Relaxed point defects in YSi3 (I4/mmm)

Each is one defect in a periodic cell, named by the atoms that it adds and removes. Nearby atoms may have rearranged, and its site needn't be the most stable one. Unless it was free, the lattice is the bulk crystal's, which may come from another functional.

One interstitial Fe atom (FeSi48Y16), relaxed in PBEsol with the lattice free:
65
Lattice="7.1453 7.1453 0 -7.1453 0 -10.7674 -14.2905 14.2906 -21.5348" pbc="T T T"
Si -12.926 20.081 -28.21
Si -15.622 15.631 -28.138
Si -17.861 13.069 -26.925
Si -13.059 17.87 -26.925
Si -15.622 12.964 -25.712
Si -15.622 15.631 -25.712
Si -12.955 15.631 -25.712
Y -10.716 17.87 -25.095
Y -14.288 10.762 -24.217
Y -10.752 14.298 -24.217
Y -14.288 14.298 -23.386
Si -12.05 12.059 -22.75
Si -12.05 16.536 -22.75
Si -9.385 16.539 -22.767
Si -9.382 19.204 -22.75
Si -14.288 9.487 -21.557
Si -9.477 14.298 -21.557
Si -11.954 14.298 -21.526
Si -7.143 19.109 -21.526
Si -12.05 9.391 -20.333
Si -12.047 12.056 -20.316
Si -9.382 12.059 -20.333
Si -9.382 16.536 -20.333
Y -7.143 14.298 -19.697
Y -10.752 7.152 -18.866
Y -7.143 10.762 -18.866
Y -10.679 14.298 -18.866
Y -7.143 17.834 -18.866
Y -10.716 10.725 -17.988
Si -8.506 8.515 -17.443
Si -8.477 12.964 -17.371
Si -5.809 12.964 -17.371
Si -5.809 15.631 -17.371
Si -10.716 5.923 -16.158
Si -10.716 8.381 -16.158
Si -8.372 10.725 -16.158
Si -5.914 10.725 -16.158
Si -8.506 5.79 -14.873
Si -8.506 8.515 -14.873
Si -5.781 8.515 -14.873
Si -5.809 12.964 -14.945
Y -3.57 10.725 -14.328
Y -7.143 7.152 -12.624
Si -4.902 4.911 -12
Si -4.902 9.394 -12
Si -2.237 9.391 -11.983
Si -2.239 12.056 -12
Si -7.143 4.818 -10.789
Si -4.809 7.152 -10.789
Si -2.332 7.152 -10.759
Si 0.002 9.487 -10.759
Si -4.904 4.914 -9.565
Si -4.902 2.249 -9.548
Si -2.239 4.911 -9.548
Si -2.239 9.394 -9.548
Y 0.002 7.152 -8.924
Y -3.57 3.58 -7.22
Si -1.36 5.79 -6.676
Si 1.365 8.515 -6.676
Si -3.57 1.236 -5.39
Si -1.227 3.58 -5.39
Fe 0.002 7.152 -5.39
Si 1.365 5.79 -4.105
Y 0.002 3.543 -2.682
Y 3.611 7.152 -2.682
